Relaxed structures: Fm-3m Ag(100) on Fddd Sc2Se3(111)

9 cells of Ag(100) on 1 of Sc2Se3(111), with [01-3] along [1-10]; the film is strained by +4.7% and +0.9% in the plane and −3.9% along its normal. The learned potential PET-MAD placed the film on the substrate, for up to three pairs of terminations. DFT then relaxed up to 6 Å on each side of the interface, with the rest of the substrate held and the rest of the film rigid, and the same atoms of each slab alone.

The interface (54 Ag, 32 Sc and 48 Se atoms), relaxed in r2SCAN+rVV10:
134
Lattice="6.6451 0 0 2.224 11.9215 0 0 0 50.4" pbc="T T F"
Se 8.209 8.725 7.381
Se 0.132 0.542 8.513
Sc 7.842 6.743 8.799
Se 3.324 2.433 9.041
Se 6.705 4.423 9.479
Sc 8.052 10.232 9.453
Se 3.418 6.228 10.019
Sc 2.161 0.399 10.158
Sc 5.54 2.014 10.348
Se 6.701 8.085 10.659
Sc 2.311 3.925 10.973
Se 3.438 9.906 11.065
Se 6.732 11.683 11.376
Sc 5.628 5.764 11.551
Se 1.059 1.731 12.059
Sc 2.294 7.62 12.077
Se 4.495 3.55 12.482
Se 1.191 5.362 13.015
Sc 2.241 11.355 13.023
Se 4.456 7.177 13.536
Se 7.844 9.093 14.029
Sc 3.377 4.922 14.531
Se 4.477 10.905 14.554
Se 5.584 0.799 15.069
Sc 3.377 8.654 15.549
Se 2.262 2.707 15.589
Sc 6.699 10.471 16.044
Se 5.576 4.532 16.066
Se 2.297 6.36 16.534
Sc 1.153 0.418 16.554
Sc 4.475 2.281 17.061
Se 5.554 8.261 17.081
Se 2.276 10.089 17.549
Sc 1.153 4.15 17.571
Se 5.59 11.914 18.026
Sc 4.475 5.967 18.066
Se 6.688 1.901 18.546
Se 3.374 3.716 19.061
Sc 4.475 9.698 19.084
Se 6.653 5.528 19.587
Se 3.396 7.443 20.079
Sc 5.574 3.273 20.582
Se 6.675 9.256 20.604
Se 3.36 11.071 21.12
Se 4.459 1.057 21.64
Sc 5.574 7.005 21.599
Se 1.128 2.883 22.117
Sc 2.251 8.821 22.095
Se 4.494 4.711 22.584
Sc 5.574 10.69 22.604
Sc 6.672 0.631 23.112
Se 7.751 6.611 23.132
Sc 3.349 2.501 23.622
Se 4.473 8.439 23.599
Sc 6.672 4.317 24.117
Se 7.787 10.265 24.076
Se 2.24 0.251 24.596
Se 5.571 2.066 25.112
Sc 6.672 8.049 25.134
Se 2.205 3.878 25.637
Se 5.593 5.794 26.13
Sc 1.12 1.61 26.559
Se 2.217 7.604 26.68
Se 5.559 9.415 27.186
Sc 1.113 5.355 27.602
Se 2.282 11.248 27.625
Sc 4.428 7.175 28.124
Se 3.318 1.229 28.193
Se 6.593 3.032 28.54
Sc 7.76 9.04 28.691
Se 3.322 4.92 29.192
Sc 4.491 10.858 29.178
Sc 5.579 0.707 29.49
Se 6.62 6.803 29.64
Sc 2.056 2.694 30.007
Se 3.348 8.571 30.202
Se 6.66 10.568 30.701
Se 1.064 0.455 31.049
Sc 2.119 6.356 31.044
Se 0.898 4.129 31.843
Ag 4.401 0.538 33.185
Ag 6.515 6.147 33.208
Ag 3.966 7.262 33.236
Ag 8.016 8.531 33.23
Ag 5.371 9.796 33.192
Ag 1.824 1.864 33.315
Ag 5.492 3.137 33.26
Ag 3.077 4.542 33.303
Ag 2.664 11.109 33.318
Ag 6.356 1.22 35.206
Ag 3.673 2.514 35.247
Ag 0.895 3.874 35.217
Ag 2.051 6.525 35.16
Ag 6.024 7.918 35.23
Ag 3.365 9.197 35.213
Ag 7.309 10.521 35.212
Ag 4.669 11.789 35.209
Ag 4.857 5.223 35.252
Ag 2.867 4.549 37.148
Ag 4.376 0.563 37.202
Ag 1.669 1.881 37.156
Ag 5.596 3.215 37.189
Ag 6.808 5.885 37.164
Ag 4.065 7.199 37.172
Ag 8.048 8.52 37.173
Ag 5.341 9.844 37.191
Ag 2.641 11.167 37.176
Ag 6.321 1.233 39.13
Ag 3.614 2.557 39.13
Ag 0.908 3.882 39.13
Ag 4.847 5.207 39.13
Ag 2.141 6.531 39.13
Ag 6.08 7.856 39.13
Ag 3.373 9.181 39.13
Ag 7.312 10.505 39.13
Ag 4.606 11.83 39.13
Ag 4.349 0.569 41.102
Ag 1.643 1.893 41.102
Ag 5.582 3.218 41.102
Ag 2.875 4.543 41.102
Ag 6.814 5.867 41.102
Ag 4.108 7.192 41.102
Ag 8.047 8.516 41.102
Ag 5.34 9.841 41.102
Ag 2.634 11.166 41.102
Ag 6.317 1.233 43.023
Ag 3.611 2.558 43.023
Ag 0.905 3.882 43.023
Ag 4.844 5.207 43.023
Ag 2.137 6.531 43.023
Ag 6.076 7.856 43.023
Ag 3.37 9.181 43.023
Ag 7.309 10.505 43.023
Ag 4.603 11.83 43.023

The slab of Fddd Sc2Se3(111) alone (32 Sc and 48 Se atoms), relaxed in r2SCAN+rVV10:
80
Lattice="6.6451 0 0 2.224 11.9215 0 0 0 38.4" pbc="T T F"
Se 8.209 8.725 6.749
Se 0.132 0.542 7.881
Sc 7.842 6.743 8.168
Se 3.324 2.433 8.409
Se 6.705 4.423 8.847
Sc 8.052 10.232 8.821
Se 3.418 6.228 9.388
Sc 2.161 0.399 9.527
Sc 5.54 2.014 9.717
Se 6.701 8.085 10.028
Sc 2.311 3.925 10.341
Se 3.438 9.906 10.433
Se 6.732 11.683 10.744
Sc 5.628 5.764 10.92
Se 1.059 1.731 11.428
Sc 2.294 7.62 11.445
Se 4.495 3.55 11.85
Se 1.191 5.362 12.384
Sc 2.241 11.355 12.392
Se 4.456 7.177 12.905
Se 7.844 9.093 13.397
Sc 3.377 4.922 13.9
Se 4.477 10.905 13.922
Se 5.584 0.799 14.438
Sc 3.377 8.654 14.917
Se 2.262 2.707 14.958
Se 5.576 4.532 15.435
Sc 6.699 10.471 15.413
Sc 1.153 0.418 15.922
Se 2.297 6.36 15.902
Sc 4.475 2.281 16.43
Se 5.554 8.261 16.45
Sc 1.153 4.15 16.94
Se 2.276 10.089 16.917
Sc 4.475 5.967 17.435
Se 5.59 11.914 17.394
Se 6.688 1.901 17.915
Se 3.374 3.716 18.43
Sc 4.475 9.698 18.452
Se 6.653 5.528 18.955
Se 3.396 7.443 19.448
Sc 5.574 3.273 19.951
Se 6.675 9.256 19.973
Se 3.36 11.071 20.488
Se 4.459 1.057 21.008
Sc 5.574 7.005 20.968
Se 1.128 2.883 21.485
Sc 2.251 8.821 21.463
Se 4.494 4.711 21.953
Sc 5.574 10.69 21.973
Sc 6.672 0.631 22.481
Se 7.751 6.611 22.5
Sc 3.349 2.501 22.99
Se 4.473 8.439 22.968
Se 7.787 10.265 23.445
Sc 6.672 4.317 23.485
Se 2.24 0.251 23.965
Se 5.571 2.066 24.481
Sc 6.672 8.049 24.503
Se 2.205 3.878 25.006
Se 5.593 5.794 25.498
Sc 1.162 1.613 26.004
Se 2.211 7.616 26.018
Se 5.558 9.421 26.562
Sc 1.107 5.349 26.954
Se 2.352 11.241 26.983
Sc 4.419 7.205 27.477
Se 3.317 1.303 27.677
Se 6.602 3.062 27.962
Sc 7.749 9.047 28.067
Se 3.332 4.893 28.376
Sc 4.507 10.955 28.692
Sc 5.663 0.66 28.877
Se 6.643 6.741 29.011
Sc 1.985 2.739 29.578
Se 3.35 8.538 29.559
Se 6.729 10.541 29.993
Sc 2.207 6.227 30.253
Se 1.037 0.506 30.525
Se 1.869 4.227 31.653

The strained slab of Fm-3m Ag(100) alone (54 Ag atoms), relaxed in r2SCAN+rVV10:
54
Lattice="6.6451 0 0 2.224 11.9215 0 0 0 23.04" pbc="T T F"
Ag 4.347 0.569 6.648
Ag 1.641 1.894 6.648
Ag 5.58 3.219 6.648
Ag 2.873 4.543 6.648
Ag 6.812 5.868 6.648
Ag 4.106 7.192 6.648
Ag 8.045 8.517 6.648
Ag 5.339 9.842 6.648
Ag 2.632 11.166 6.648
Ag 6.318 1.23 8.57
Ag 3.611 2.555 8.57
Ag 0.905 3.879 8.57
Ag 4.844 5.204 8.57
Ag 2.138 6.529 8.57
Ag 6.077 7.853 8.57
Ag 3.37 9.178 8.57
Ag 7.309 10.502 8.57
Ag 4.603 11.827 8.57
Ag 4.349 0.567 10.541
Ag 1.643 1.892 10.541
Ag 5.582 3.216 10.541
Ag 2.876 4.541 10.541
Ag 6.814 5.866 10.541
Ag 4.108 7.19 10.541
Ag 8.047 8.515 10.541
Ag 5.341 9.839 10.541
Ag 2.635 11.164 10.541
Ag 6.32 1.229 12.499
Ag 3.613 2.554 12.499
Ag 0.907 3.879 12.499
Ag 4.846 5.203 12.499
Ag 2.14 6.528 12.499
Ag 6.079 7.852 12.499
Ag 3.372 9.177 12.499
Ag 7.311 10.502 12.499
Ag 4.605 11.826 12.499
Ag 4.348 0.565 14.47
Ag 1.642 1.89 14.47
Ag 5.581 3.215 14.47
Ag 2.874 4.539 14.47
Ag 6.813 5.864 14.47
Ag 4.107 7.188 14.47
Ag 8.046 8.513 14.47
Ag 5.34 9.838 14.47
Ag 2.633 11.162 14.47
Ag 6.316 1.23 16.392
Ag 3.61 2.554 16.392
Ag 0.904 3.879 16.392
Ag 4.843 5.204 16.392
Ag 2.136 6.528 16.392
Ag 6.075 7.853 16.392
Ag 3.369 9.177 16.392
Ag 7.308 10.502 16.392
Ag 4.602 11.827 16.392
